Relaxed structures: R-3 CaMgC2O6(10-14) on R-3c InBO3(10-14)

1 cell of CaMgC2O6(10-14) on 1 of InBO3(10-14), with [1-210] along [1-210]; the film is strained by +0.8% and −0.6% in the plane and +0.5% along its normal. The learned potential PET-MAD placed the film on the substrate, for up to three pairs of terminations. DFT then relaxed up to 6 Å on each side of the interface, with the rest of the substrate held and the rest of the film rigid, and the same atoms of each slab alone.

The interface (14 B, 14 C, 7 Ca, 14 In, 7 Mg and 84 O atoms), relaxed in r2SCAN+rVV10:
140
Lattice="4.8395 0 0 0 7.5975 0 0 0 51.84" pbc="T T F"
O 3.188 1.444 6.539
O 1.648 5.245 6.538
O 1.082 2.351 7.234
O 3.754 6.149 7.233
B 2.482 2.333 7.26
B 2.356 6.133 7.26
In 4.783 0.481 7.425
In 0.053 4.28 7.423
O 3.124 3.273 8.096
O 1.713 7.07 8.099
O 4.143 0.775 9.441
O 0.694 4.572 9.44
B 0.001 1.67 10.213
O 1.375 1.676 10.171
In 2.441 3.561 10.172
O 3.464 5.474 10.171
B 4.838 5.469 10.212
In 2.396 7.36 10.172
O 4.157 2.56 11.002
O 0.68 6.361 11.001
O 3.109 0.087 12.216
O 1.731 3.886 12.216
O 1.042 0.965 13.024
B 2.42 0.965 13.024
In 0 2.864 13.024
B 2.42 4.764 13.024
O 3.798 4.764 13.024
In 0 6.663 13.024
O 3.109 1.843 13.833
O 1.731 5.641 13.833
O 0.689 3.17 15.055
O 4.151 6.969 15.055
B 0 0.249 15.864
O 1.378 0.249 15.864
In 2.42 2.148 15.864
B 0 4.048 15.864
O 3.462 4.048 15.864
In 2.42 5.947 15.864
O 4.151 1.127 16.672
O 0.689 4.925 16.672
O 1.731 2.454 17.895
O 3.109 6.253 17.895
In 0 1.432 18.703
B 2.42 3.332 18.703
O 3.798 3.332 18.703
In 0 5.231 18.703
O 1.042 7.13 18.703
B 2.42 7.13 18.703
O 3.109 0.41 19.512
O 1.731 4.209 19.512
O 0.689 1.748 20.731
O 4.155 5.528 20.727
In 2.409 0.728 21.54
O 3.463 2.618 21.534
B 4.839 2.624 21.539
In 2.425 4.514 21.545
B 0.001 6.413 21.524
O 1.378 6.415 21.546
O 0.689 3.501 22.345
O 4.146 7.302 22.309
O 1.725 1.042 23.579
O 3.11 4.792 23.584
In 4.821 0.004 24.322
B 2.41 1.924 24.4
O 3.794 1.92 24.379
In 0.033 3.794 24.39
O 1.051 5.703 24.413
B 2.439 5.711 24.37
O 3.122 6.615 25.123
O 1.741 2.778 25.231
O 0.549 0.343 26.43
O 4.111 4.141 26.495
C 0.004 1.248 27.177
O 3.569 1.348 27.239
Mg 2.392 3.064 27.157
O 1.282 4.8 27.232
C 0.009 4.86 27.289
Ca 2.455 6.861 27.282
O 0.758 1.992 27.893
O 4.273 5.65 28.117
O 2.906 3.349 29.185
O 1.564 7.126 29.46
O 3.623 0.143 30.033
C 2.386 4.19 30.004
Ca 4.788 2.22 30.098
O 1.109 4.272 30.129
Mg 4.788 6 30.088
C 2.348 0.245 30.181
O 3.146 4.922 30.743
O 1.858 1.101 31.005
O 0.495 6.354 32.034
O 3.989 2.517 32.298
O 1.215 3.104 32.944
C 4.811 7.147 32.897
Mg 2.372 1.368 32.985
Ca 2.372 5.167 32.984
O 3.531 7.23 33.016
C 4.775 3.188 33.072
O 0.751 0.224 33.667
O 4.253 3.988 33.933
O 2.915 1.753 34.911
O 1.569 5.513 35.176
C 2.391 2.546 35.774
O 3.635 6.1 35.822
Ca 4.792 0.565 35.862
O 1.112 2.628 35.894
Mg 4.792 4.364 35.863
C 2.355 6.184 35.95
O 3.171 3.22 36.544
O 1.833 6.984 36.811
O 0.495 4.749 37.789
O 3.989 0.912 38.054
O 1.215 1.499 38.7
Ca 2.372 3.561 38.74
C 4.811 5.542 38.652
Mg 2.372 7.36 38.741
C 4.775 1.582 38.827
O 3.531 5.625 38.772
O 0.751 6.216 39.422
O 4.253 2.382 39.689
O 2.905 0.071 40.707
O 1.621 3.789 40.971
C 2.386 0.892 41.544
Mg 4.804 2.706 41.645
O 3.66 4.433 41.586
O 1.112 0.973 41.664
C 2.385 4.536 41.673
Ca 4.763 6.53 41.651
O 3.154 1.595 42.298
O 1.879 5.438 42.44
O 0.498 3.048 43.575
O 4.133 6.736 43.944
C 0.06 3.906 44.447
Mg 2.405 5.687 44.369
Ca 2.407 1.965 44.491
O 3.62 4.024 44.611
O 1.321 7.424 44.599
C 0.024 7.563 44.637
O 0.893 4.561 45.141
O 4.344 0.912 45.284

The strained slab of R-3 CaMgC2O6(10-14) alone (14 C, 7 Ca, 7 Mg and 42 O atoms), relaxed in r2SCAN+rVV10:
70
Lattice="4.8395 0 0 0 7.5975 0 0 0 32" pbc="T T F"
O 0.404 0.205 6.59
O 3.855 4.153 6.725
C 4.725 1.154 7.239
O 3.428 1.294 7.28
O 1.13 4.696 7.252
C 4.688 4.811 7.416
Ca 2.345 6.755 7.374
Mg 2.339 3.032 7.496
O 0.621 1.98 7.931
O 4.252 5.672 8.288
O 2.872 3.279 9.429
O 1.6 7.119 9.563
O 3.643 0.148 10.196
Ca 4.827 2.188 10.219
C 2.366 4.179 10.2
Mg 4.786 6.011 10.219
C 2.367 0.23 10.317
O 1.09 4.282 10.289
O 3.132 4.93 10.9
O 1.847 1.054 11.152
O 0.5 6.342 12.174
O 3.994 2.505 12.439
C 4.816 7.135 13.037
Mg 2.377 1.356 13.126
O 1.22 3.091 13.085
Ca 2.377 5.154 13.125
C 4.78 3.175 13.212
O 3.537 7.218 13.157
O 0.756 0.211 13.807
O 4.258 3.975 14.074
O 2.92 1.741 15.052
O 1.574 5.501 15.316
C 2.396 2.533 15.915
Ca 4.797 0.553 16.003
O 1.117 2.616 16.035
Mg 4.797 4.352 16.003
O 3.64 6.088 15.963
C 2.36 6.171 16.09
O 3.176 3.207 16.685
O 1.838 6.971 16.952
O 0.5 4.737 17.93
O 3.994 0.9 18.194
O 1.22 1.486 18.841
C 4.816 5.529 18.793
Ca 2.377 3.549 18.881
O 3.537 5.612 18.912
Mg 2.377 7.348 18.881
C 4.78 1.57 18.968
O 0.756 6.204 19.563
O 4.258 2.37 19.829
O 2.91 0.058 20.847
O 1.626 3.777 21.111
C 2.391 0.879 21.685
O 3.665 4.421 21.726
O 1.117 0.961 21.804
Mg 4.809 2.694 21.786
C 2.391 4.523 21.814
Ca 4.768 6.517 21.792
O 3.159 1.583 22.439
O 1.884 5.425 22.581
O 0.503 3.035 23.716
O 4.138 6.724 24.085
Mg 2.41 5.674 24.51
Ca 2.412 1.953 24.631
C 0.066 3.893 24.588
O 1.326 7.412 24.74
O 3.625 4.012 24.751
C 0.03 7.551 24.778
O 0.898 4.548 25.282
O 4.349 0.9 25.425
